Relaxed surfaces of Ca2ScAlO5 (Pnma)

Miller indices refer to the conventional cell with roughly a = 5.5 Å, b = 14.4 Å, c = 5.8 Å. A slab's termination, or an adsorbate's site, needn't be the most stable one. Unless it was free, the lattice is the bulk crystal's, which may come from another functional.

A (001) slab (8 Al, 16 Ca, 40 O and 8 Sc atoms), relaxed in r2SCAN:
72
Lattice="5.5495 0 0 0 14.4048 0 0 0 25.8726" pbc="T T F"
O 4.698 0.105 7.686
O 4.698 7.098 7.686
O 4.882 3.601 7.976
O 2.528 9.265 8.261
O 2.528 12.342 8.261
Al 3.261 3.601 8.401
Sc 3.01 7.301 8.603
Ca 0.161 8.784 8.599
Ca 0.161 12.823 8.599
Sc 3.01 14.306 8.603
Ca 0.204 1.736 8.774
O 2.541 2.105 8.85
O 2.541 5.097 8.85
Ca 0.204 5.466 8.774
Al 2.46 10.804 9.068
O 0.727 10.804 9.659
O 1.232 7.299 9.874
O 1.232 14.308 9.874
O 3.901 7.538 10.346
O 3.901 14.07 10.346
O 3.521 10.804 10.552
O 5.239 2.15 11.066
O 5.239 5.053 11.066
Al 5.25 10.804 11.128
Ca 2.81 1.599 11.252
Ca 2.81 5.603 11.252
Sc 5.519 0.048 11.52
Sc 5.519 7.155 11.52
Ca 2.533 8.866 11.64
Ca 2.533 12.741 11.64
Al 0.094 3.601 11.96
O 0.116 9.325 11.972
O 0.116 12.282 11.972
O 1.894 3.601 12.363
O 1.632 0.286 12.666
O 1.632 6.916 12.666
O 4.407 0.286 13.207
O 4.407 6.916 13.207
O 4.668 3.601 13.51
Al 2.869 3.601 13.913
O 2.891 9.325 13.901
O 2.891 12.282 13.901
Ca 5.308 8.866 14.232
Ca 5.308 12.741 14.232
Sc 2.744 0.048 14.353
Sc 2.744 7.155 14.353
Ca 0.035 1.599 14.621
Ca 0.035 5.603 14.621
Al 2.475 10.804 14.745
O 2.465 2.15 14.807
O 2.465 5.053 14.807
O 0.746 10.804 15.32
O 1.127 7.538 15.526
O 1.127 14.07 15.526
O 4.007 7.299 15.998
O 4.007 14.308 15.998
O 3.502 10.804 16.213
Al 5.235 10.804 16.805
O 5.316 2.105 17.023
O 5.316 5.097 17.023
Ca 2.978 1.736 17.099
Ca 2.978 5.466 17.099
Sc 0.235 7.301 17.27
Ca 2.936 8.784 17.273
Ca 2.936 12.823 17.273
Sc 0.235 14.306 17.27
Al 0.486 3.601 17.471
O 5.303 9.265 17.611
O 5.303 12.342 17.611
O 2.107 3.601 17.896
O 1.923 0.105 18.186
O 1.923 7.098 18.186

A (100) slab (8 Al, 16 Ca, 40 O and 8 Sc atoms), relaxed in r2SCAN with the first 30 atoms held:
72
Lattice="5.7085 0 0 0 14.4048 0 0 0 25.5486" pbc="T T F"
Ca 0.131 1.666 11.194
Al 3.254 3.601 11.2
Ca 0.131 5.536 11.194
O 3.325 9.336 11.201
O 3.325 12.271 11.201
Sc 2.854 0 11.387
Sc 2.854 7.202 11.387
O 2.384 2.133 11.573
O 2.384 5.069 11.573
Ca 5.577 8.868 11.58
Al 2.455 10.804 11.573
Ca 5.577 12.739 11.58
O 4.749 3.601 12.245
O 4.564 0.283 12.489
O 4.564 6.92 12.489
O 1.709 7.485 13.06
O 1.709 14.122 13.06
O 1.894 10.804 13.303
Ca 2.723 1.666 13.969
Al 5.309 3.601 13.975
Ca 2.723 5.536 13.969
O 5.238 9.336 13.975
O 5.238 12.271 13.975
Sc 0 0 14.162
Sc 0 7.202 14.162
O 0.471 2.133 14.348
O 0.471 5.069 14.348
Al 0.4 10.804 14.348
Ca 2.985 8.868 14.354
Ca 2.985 12.739 14.354
O 1.818 7.331 7.571
O 1.818 14.276 7.571
O 2.059 10.804 8.358
Ca 2.586 1.554 8.637
Ca 2.586 5.648 8.637
Sc 0.159 7.412 8.574
Sc 0.159 14.195 8.574
Ca 3.048 8.934 8.716
O 5.291 9.315 8.707
O 5.291 12.292 8.707
Ca 3.048 12.674 8.716
O 0.383 2.125 8.759
Al 5.322 3.601 8.782
O 0.383 5.078 8.759
Al 0.466 10.804 8.993
O 3.712 3.601 9.426
O 4.073 0.324 9.659
O 4.073 6.879 9.659
O 1.175 7.371 10.269
O 1.175 14.236 10.269
O 0.823 10.804 10.813
O 3.678 3.601 14.735
O 4.029 0.169 15.28
O 4.029 7.034 15.28
O 1.218 7.526 15.89
O 1.218 14.081 15.89
O 0.857 10.804 16.123
Al 3.32 3.601 16.555
Ca 0.194 1.731 16.832
O 2.437 2.112 16.841
O 2.437 5.09 16.841
Ca 0.194 5.471 16.832
O 3.237 9.327 16.79
Al 2.468 10.804 16.766
O 3.237 12.28 16.79
Ca 5.44 8.757 16.911
Ca 5.44 12.85 16.911
Sc 3.013 0.21 16.975
Sc 3.013 6.993 16.975
O 4.913 3.601 17.19
O 4.672 0.129 17.978
O 4.672 7.073 17.978

A (101) slab (12 Al, 24 Ca, 60 O and 12 Sc atoms), relaxed in r2SCAN with the first 45 atoms held:
108
Lattice="7.9614 0 0 0 14.4048 0 0 0 26.9574" pbc="T T F"
Ca 2.087 1.666 11.489
Ca 2.087 5.536 11.489
O 4.438 0.283 11.711
Ca 6.256 1.666 11.672
O 4.741 3.601 11.665
Ca 6.256 5.536 11.672
O 4.438 6.92 11.711
O 7.616 7.485 11.726
O 7.616 14.122 11.726
Ca 5.799 8.868 11.765
O 7.314 10.804 11.772
Ca 5.799 12.739 11.765
Ca 2.006 8.868 11.948
Ca 2.006 12.739 11.948
O 2.137 3.601 13.003
O 3.886 9.336 13.247
O 3.886 12.271 13.247
O 2.099 0.283 13.307
Al 3.937 3.601 13.296
O 2.099 6.92 13.307
O 7.607 2.133 13.514
O 7.607 5.069 13.514
Al 7.657 10.804 13.563
Sc 0.112 0 13.708
Sc 4.093 0 13.708
Sc 0.112 7.202 13.708
Sc 4.093 7.202 13.708
Al 0.529 3.601 13.853
O 0.58 9.336 13.903
O 0.58 12.271 13.903
O 6.087 7.485 14.109
Al 4.25 10.804 14.121
O 6.087 14.122 14.109
O 4.301 2.133 14.17
O 4.301 5.069 14.17
O 6.05 10.804 14.413
Ca 6.18 1.666 15.468
Ca 6.18 5.536 15.468
O 0.872 3.601 15.644
O 0.57 0.283 15.69
Ca 2.387 1.666 15.651
Ca 2.387 5.536 15.651
O 0.57 6.92 15.69
O 3.748 7.485 15.706
O 3.748 14.122 15.706
Ca 5.968 0.541 7.353
O 3.702 0.074 7.611
O 0.244 0.193 7.6
O 0.307 6.996 7.622
Ca 6.547 5.579 7.736
O 3.779 7.501 7.667
O 0.576 3.736 7.751
Ca 1.915 8.775 7.882
Ca 1.932 12.906 7.917
Ca 1.921 5.527 8.023
O 2.851 10.797 8.013
Ca 1.867 1.69 8.057
Ca 5.62 9.003 8.159
O 5.991 3.772 9.119
O 7.687 9.387 9.236
Al 7.769 3.588 9.339
O 6.004 7.019 9.309
O 7.931 12.289 9.303
O 5.988 0.473 9.457
O 3.438 2.213 9.606
O 3.494 5.09 9.583
Sc 4.036 0.005 9.689
Sc 4.009 7.135 9.699
Sc 7.958 7.364 9.738
Al 3.426 10.843 9.681
Sc 7.901 14.281 9.687
Al 4.398 3.614 9.896
O 2.013 7.507 9.974
O 4.394 9.371 9.964
O 1.988 14.241 9.956
O 0.225 5.169 10.073
O 4.192 12.346 10.106
O 0.267 2.154 10.186
Al 0.182 10.818 10.163
O 1.908 10.738 10.67
O 3.448 10.82 15.683
Ca 1.979 12.634 15.667
Ca 1.936 8.85 15.875
Ca 6.097 12.681 15.922
Ca 6.093 8.84 16.002
O 6.265 3.585 16.766
Al 0.045 3.645 17.238
O 7.916 9.382 17.217
O 0.012 12.393 17.242
O 6.139 0.273 17.327
O 6.163 6.93 17.316
Al 4.678 3.678 17.406
O 3.865 5.128 17.408
Al 3.82 10.796 17.494
Sc 0.176 0.08 17.606
O 3.84 2.204 17.586
Sc 0.24 6.996 17.683
Sc 4.095 7.331 17.671
O 4.633 9.304 17.735
O 4.655 12.312 17.718
Sc 4.17 14.211 17.654
Al 0.549 10.855 17.776
O 2.141 7.562 17.932
O 0.404 2.128 18.011
O 0.513 5.05 18.06
O 2.193 10.941 18.058
O 2.207 0.087 18.336
Ca 2.212 2.106 19.081

A (120) slab (12 Al, 24 Ca, 60 O and 12 Sc atoms), relaxed in r2SCAN with the first 42 atoms held:
108
Lattice="5.7085 0 0 0 18.1848 0 0 0 28.1012" pbc="T T F"
O 2.384 5.595 11.797
Ca 0.131 6.197 11.782
O 3.999 17.736 11.799
Ca 2.985 10.294 11.923
O 5.238 10.896 11.908
O 1.145 16.94 11.906
Ca 5.577 15.054 12.087
O 0.471 1.576 12.203
O 1.145 8.296 12.251
O 1.894 12.469 12.272
Al 5.309 2.966 12.804
Sc 2.854 7.399 12.952
Sc 2.854 16.491 12.952
Al 0.4 11.831 13.099
O 3.814 2.329 13.632
O 4.564 6.502 13.652
O 5.238 13.221 13.7
Ca 0.131 17.928 13.816
O 0.471 3.902 13.995
Ca 2.723 4.503 13.98
O 4.564 16.043 13.997
Ca 5.577 8.601 14.121
O 3.325 9.203 14.106
O 1.709 15.246 14.104
Ca 2.985 13.36 14.285
O 1.709 6.602 14.449
O 2.384 18.068 14.401
O 0.96 10.775 14.47
Al 3.254 1.273 15.002
Sc 0 5.705 15.15
Sc 0 14.798 15.15
Al 2.455 10.138 15.297
O 4.749 0.635 15.829
O 3.999 4.809 15.85
O 3.325 11.528 15.898
Ca 2.723 16.235 16.014
O 2.384 2.208 16.193
Ca 0.131 2.81 16.178
O 3.999 14.349 16.195
Ca 2.985 6.907 16.319
O 5.238 7.509 16.304
O 1.145 13.553 16.302
O 1.991 1.605 7.299
Ca 2.873 13.875 7.527
O 1.787 11.982 7.553
O 0.312 4.995 7.689
Ca 0.82 17.968 7.769
O 5.016 14.099 7.911
O 1.785 15.826 8.039
Ca 0.677 3.068 8.453
Al 5.316 6.089 8.699
Sc 2.862 10.905 8.735
Sc 3.163 1.618 8.792
Al 0.33 15.152 8.808
O 5.092 1.204 8.996
O 4.632 10.044 9.029
Ca 5.677 12.177 9.019
O 3.778 5.759 9.402
O 5.252 16.605 9.427
O 0.395 7.271 9.645
O 1.996 0.311 9.742
Ca 2.594 7.685 9.823
O 3.369 12.556 9.786
Ca 3.005 16.484 9.938
O 2.542 3.141 9.987
O 1.769 9.895 9.97
O 0.983 14.123 10.153
Sc 5.638 9.23 10.636
Sc 0.022 0.004 10.712
Al 3.292 4.597 10.65
Al 2.463 13.486 10.943
O 4 8.258 11.439
O 4.732 4.042 11.522
O 3.33 14.877 11.575
Ca 2.632 1.371 11.825
Ca 5.486 11.733 16.277
O 0.475 16.412 16.526
O 1.878 9.062 16.579
O 1.146 4.846 16.663
Al 5.317 17.803 17.158
Sc 2.876 13.1 17.39
Sc 2.784 3.874 17.465
Al 0.438 8.507 17.451
O 3.837 17.166 17.948
O 4.623 3.209 18.131
O 5.396 9.963 18.114
Ca 0.15 14.805 18.163
O 0.515 0.549 18.315
Ca 5.449 5.419 18.278
O 4.85 12.793 18.359
O 3.25 5.833 18.456
O 0.924 7.345 18.699
O 2.398 14.684 18.674
Ca 2.823 0.927 19.082
O 1.777 3.06 19.072
O 2.237 11.9 19.105
Sc 0.308 11.486 19.309
Al 3.184 16.137 19.294
Sc 0.007 2.199 19.366
Al 2.462 7.015 19.402
Ca 3.531 10.036 19.648
O 4.639 15.463 20.062
O 2.162 17.19 20.19
Ca 3.674 13.321 20.332
O 3.166 8.109 20.413
O 4.641 1.122 20.548
Ca 0.019 17.414 20.574
O 4.845 11.499 20.803
